Relaxed structures from a DFT study of Re on Cu's site in Cu (Fm-3m)

They can include metastable forms and reference structures, such as a clean host or a free molecule. Learned potentials proposed many of the starting structures, and made any amorphous part.

A periodic cell (Cu215Re), relaxed in r2SCAN:
216
Lattice="0 10.7276 10.7276 10.7276 0 10.7276 10.7276 10.7276 0" pbc="T T T"
Re 0 0 0
Cu 1.809 1.809 0
Cu 3.584 3.584 0
Cu 5.364 5.364 0
Cu 7.144 7.144 0
Cu 8.919 8.919 0
Cu 1.809 0 1.809
Cu 0 1.809 1.809
Cu 3.584 1.794 1.794
Cu 1.794 3.584 1.794
Cu 5.366 3.577 1.789
Cu 3.577 5.366 1.789
Cu 7.15 5.362 1.789
Cu 8.934 7.144 1.794
Cu 5.362 7.15 1.789
Cu 7.144 8.934 1.794
Cu 10.728 8.919 1.809
Cu 8.919 10.728 1.809
Cu 3.584 0 3.584
Cu 1.794 1.794 3.584
Cu 5.366 1.789 3.577
Cu 0 3.584 3.584
Cu 3.579 3.579 3.579
Cu 7.152 3.576 3.576
Cu 1.789 5.366 3.577
Cu 5.364 5.364 3.577
Cu 8.938 5.362 3.577
Cu 7.149 7.149 3.579
Cu 10.728 7.144 3.584
Cu 3.576 7.152 3.576
Cu 5.362 8.938 3.577
Cu 8.934 8.934 3.584
Cu 7.144 10.728 3.584
Cu 10.728 10.728 3.582
Cu 5.364 0 5.364
Cu 3.577 1.789 5.366
Cu 7.15 1.789 5.362
Cu 1.789 3.577 5.366
Cu 5.364 3.577 5.364
Cu 8.938 3.577 5.362
Cu 0 5.364 5.364
Cu 3.577 5.364 5.364
Cu 7.151 5.364 5.364
Cu 10.728 5.364 5.364
Cu 1.789 7.15 5.362
Cu 5.364 7.151 5.364
Cu 8.938 7.15 5.366
Cu 12.517 7.15 5.366
Cu 3.577 8.938 5.362
Cu 7.15 8.938 5.366
Cu 10.728 8.939 5.363
Cu 14.305 8.938 5.366
Cu 5.364 10.728 5.364
Cu 8.939 10.728 5.363
Cu 12.517 10.728 5.363
Cu 7.15 12.517 5.366
Cu 10.728 12.517 5.363
Cu 8.938 14.305 5.366
Cu 7.144 0 7.144
Cu 8.934 1.794 7.144
Cu 7.149 3.579 7.149
Cu 10.728 3.584 7.144
Cu 0 7.144 7.144
Cu 3.579 7.149 7.149
Cu 1.794 8.934 7.144
Cu 3.584 10.728 7.144
Cu 10.728 10.728 7.15
Cu 5.362 1.789 7.15
Cu 3.576 3.576 7.152
Cu 1.789 5.362 7.15
Cu 5.364 5.364 7.151
Cu 8.938 5.366 7.15
Cu 12.517 5.366 7.15
Cu 7.152 7.152 7.152
Cu 10.728 7.152 7.152
Cu 14.303 7.152 7.152
Cu 5.366 8.938 7.15
Cu 8.94 8.94 7.153
Cu 12.515 8.94 7.153
Cu 16.089 8.938 7.15
Cu 7.152 10.728 7.152
Cu 14.303 10.728 7.152
Cu 5.366 12.517 7.15
Cu 8.94 12.515 7.153
Cu 12.515 12.515 7.153
Cu 7.152 14.303 7.152
Cu 10.728 14.303 7.152
Cu 8.938 16.089 7.15
Cu 8.919 0 8.919
Cu 7.144 1.794 8.934
Cu 10.728 1.809 8.919
Cu 5.362 3.577 8.938
Cu 8.934 3.584 8.934
Cu 3.577 5.362 8.938
Cu 7.15 5.366 8.938
Cu 10.728 5.363 8.939
Cu 14.305 5.366 8.938
Cu 1.794 7.144 8.934
Cu 5.366 7.15 8.938
Cu 8.94 7.153 8.94
Cu 12.515 7.153 8.94
Cu 16.089 7.15 8.938
Cu 0 8.919 8.919
Cu 3.584 8.934 8.934
Cu 7.153 8.94 8.94
Cu 10.728 8.94 8.94
Cu 14.303 8.94 8.94
Cu 1.809 10.728 8.919
Cu 5.363 10.728 8.939
Cu 8.94 10.728 8.94
Cu 12.515 10.728 8.94
Cu 16.092 10.728 8.939
Cu 7.153 12.515 8.94
Cu 10.728 12.515 8.94
Cu 14.303 12.515 8.94
Cu 5.366 14.305 8.938
Cu 8.94 14.303 8.94
Cu 12.515 14.303 8.94
Cu 7.15 16.089 8.938
Cu 10.728 16.092 8.939
Cu 8.919 1.809 10.728
Cu 7.144 3.584 10.728
Cu 10.728 3.582 10.728
Cu 5.364 5.364 10.728
Cu 8.939 5.363 10.728
Cu 12.517 5.363 10.728
Cu 3.584 7.144 10.728
Cu 10.728 7.15 10.728
Cu 7.152 7.152 10.728
Cu 14.303 7.152 10.728
Cu 1.809 8.919 10.728
Cu 5.363 8.939 10.728
Cu 8.94 8.94 10.728
Cu 12.515 8.94 10.728
Cu 16.092 8.939 10.728
Cu 3.582 10.728 10.728
Cu 7.15 10.728 10.728
Cu 10.728 10.728 10.728
Cu 14.305 10.728 10.728
Cu 17.873 10.728 10.728
Cu 5.363 12.517 10.728
Cu 8.94 12.515 10.728
Cu 12.515 12.515 10.728
Cu 16.092 12.517 10.728
Cu 7.152 14.303 10.728
Cu 10.728 14.305 10.728
Cu 14.303 14.303 10.728
Cu 8.939 16.092 10.728
Cu 12.517 16.092 10.728
Cu 10.728 17.873 10.728
Cu 7.15 5.366 12.517
Cu 10.728 5.363 12.517
Cu 5.366 7.15 12.517
Cu 8.94 7.153 12.515
Cu 12.515 7.153 12.515
Cu 7.153 8.94 12.515
Cu 10.728 8.94 12.515
Cu 14.303 8.94 12.515
Cu 5.363 10.728 12.517
Cu 8.94 10.728 12.515
Cu 12.515 10.728 12.515
Cu 16.092 10.728 12.517
Cu 7.153 12.515 12.515
Cu 10.728 12.515 12.515
Cu 14.303 12.515 12.515
Cu 17.871 12.521 12.521
Cu 8.94 14.303 12.515
Cu 12.515 14.303 12.515
Cu 16.089 14.305 12.517
Cu 19.662 14.312 12.521
Cu 10.728 16.092 12.517
Cu 14.305 16.089 12.517
Cu 12.521 17.871 12.521
Cu 14.312 19.662 12.521
Cu 8.938 5.366 14.305
Cu 7.152 7.152 14.303
Cu 10.728 7.152 14.303
Cu 5.366 8.938 14.305
Cu 8.94 8.94 14.303
Cu 12.515 8.94 14.303
Cu 7.152 10.728 14.303
Cu 10.728 10.728 14.305
Cu 14.303 10.728 14.303
Cu 8.94 12.515 14.303
Cu 12.515 12.515 14.303
Cu 16.089 12.517 14.305
Cu 19.662 12.521 14.312
Cu 10.728 14.303 14.303
Cu 14.303 14.303 14.303
Cu 17.876 14.307 14.307
Cu 12.517 16.089 14.305
Cu 16.091 16.091 14.304
Cu 14.307 17.876 14.307
Cu 12.521 19.662 14.311
Cu 8.938 7.15 16.089
Cu 7.15 8.938 16.089
Cu 10.728 8.939 16.092
Cu 8.939 10.728 16.092
Cu 12.517 10.728 16.092
Cu 10.728 12.517 16.092
Cu 14.305 12.517 16.089
Cu 12.517 14.305 16.089
Cu 16.091 14.304 16.091
Cu 14.304 16.091 16.091
Cu 17.879 16.091 16.091
Cu 16.091 17.879 16.091
Cu 10.728 10.728 17.873
Cu 12.521 12.521 17.871
Cu 14.307 14.307 17.876
Cu 16.091 16.091 17.879
Cu 17.876 17.876 17.876
Cu 19.662 19.662 17.871
Cu 14.312 12.521 19.662
Cu 12.521 14.312 19.662
Cu 19.662 17.871 19.662
Cu 17.871 19.662 19.662
